Relaxed surfaces of BaPb3O4 (P-62c)

Miller indices refer to the conventional cell with roughly a = 7.9 Å, c = 6.3 Å. A slab's termination, or an adsorbate's site, needn't be the most stable one. Unless it was free, the lattice is the bulk crystal's, which may come from another functional.

A (10-10) slab with H2O added as an adsorbate (4 Ba, 2 H, 17 O and 12 Pb atoms), relaxed in r2SCAN with the first 24 atoms held:
35
Lattice="6.233 0 0 0 7.8925 0 0 0 29.4703" pbc="T T F"
O 2.626 4.505 7.186
Pb 4.516 1.992 7.834
Pb 4.15 5.692 7.78
O 4.913 3.926 8.88
Pb 1.501 7.876 9.008
Ba 1.39 3.756 9.129
O 6.083 1.36 9.314
O 3.028 1.559 9.369
O 0 5.509 10.779
O 3.116 5.509 10.779
Pb 4.675 4.007 11.121
O 1.558 0 11.207
Ba 4.675 0 11.207
Pb 1.558 5.963 12.251
Pb 1.558 1.869 12.356
O 0 0.821 13.485
O 3.116 0.821 13.485
Pb 4.675 1.869 14.614
Pb 4.675 5.963 14.72
Ba 1.558 0 15.764
O 4.675 0 15.764
Pb 1.558 4.007 15.849
O 0 5.509 16.192
O 3.116 5.509 16.192
O 3.06 1.466 17.633
O 6.183 1.574 17.647
Pb 4.661 0.016 17.96
O 1.668 3.926 18.044
Ba 4.603 3.862 17.981
Pb 1.515 1.992 19.131
Pb 1.512 5.749 19.222
O 6.159 4.508 20.109
O 3.26 4.791 20.241
H 5.45 4.941 20.604
H 3.034 4.471 21.119

A (10-10) slab with H2O added as an adsorbate (4 Ba, 2 H, 17 O and 12 Pb atoms), relaxed in r2SCAN with the first 24 atoms held:
35
Lattice="6.233 0 0 0 7.8925 0 0 0 29.4703" pbc="T T F"
O 2.626 4.505 7.186
Pb 4.516 1.992 7.834
Pb 4.15 5.692 7.78
O 4.913 3.926 8.88
Pb 1.501 7.876 9.008
Ba 1.39 3.756 9.129
O 6.083 1.36 9.314
O 3.028 1.559 9.369
O 0 5.509 10.779
O 3.116 5.509 10.779
Pb 4.675 4.007 11.121
O 1.558 0 11.207
Ba 4.675 0 11.207
Pb 1.558 5.963 12.251
Pb 1.558 1.869 12.356
O 0 0.821 13.485
O 3.116 0.821 13.485
Pb 4.675 1.869 14.614
Pb 4.675 5.963 14.72
Ba 1.558 0 15.764
O 4.675 0 15.764
Pb 1.558 4.007 15.849
O 0 5.509 16.192
O 3.116 5.509 16.192
O 6.166 1.612 17.545
O 2.962 1.421 17.579
Ba 4.503 3.785 17.849
Pb 4.626 0.074 17.97
O 1.766 3.954 18.107
Pb 1.44 1.984 19.107
Pb 1.063 5.786 19.087
O 5.734 4.726 19.847
O 4.464 2.638 20.462
H 5.039 3.479 20.468
H 4.146 2.504 21.356

A (10-10) slab (4 Ba, 16 O and 12 Pb atoms), relaxed in r2SCAN with the first 24 atoms held:
32
Lattice="6.233 0 0 0 7.8925 0 0 0 29.4703" pbc="T T F"
O 2.626 4.505 7.186
Pb 4.516 1.992 7.834
Pb 4.15 5.692 7.78
O 4.913 3.926 8.88
Pb 1.501 7.876 9.008
Ba 1.39 3.756 9.129
O 6.083 1.36 9.314
O 3.028 1.559 9.369
O 0 5.509 10.779
O 3.116 5.509 10.779
Pb 4.675 4.007 11.121
O 1.558 0 11.207
Ba 4.675 0 11.207
Pb 1.558 5.963 12.251
Pb 1.558 1.869 12.356
O 0 0.821 13.485
O 3.116 0.821 13.485
Pb 4.675 1.869 14.614
Pb 4.675 5.963 14.72
Ba 1.558 0 15.764
O 4.675 0 15.764
Pb 1.558 4.007 15.849
O 0 5.509 16.192
O 3.116 5.509 16.192
O 6.144 1.556 17.606
O 2.967 1.363 17.657
Ba 4.506 3.749 17.842
Pb 4.613 7.874 17.961
O 1.8 3.925 18.087
Pb 1.397 1.996 19.141
Pb 1.035 5.701 19.17
O 5.752 4.508 19.776
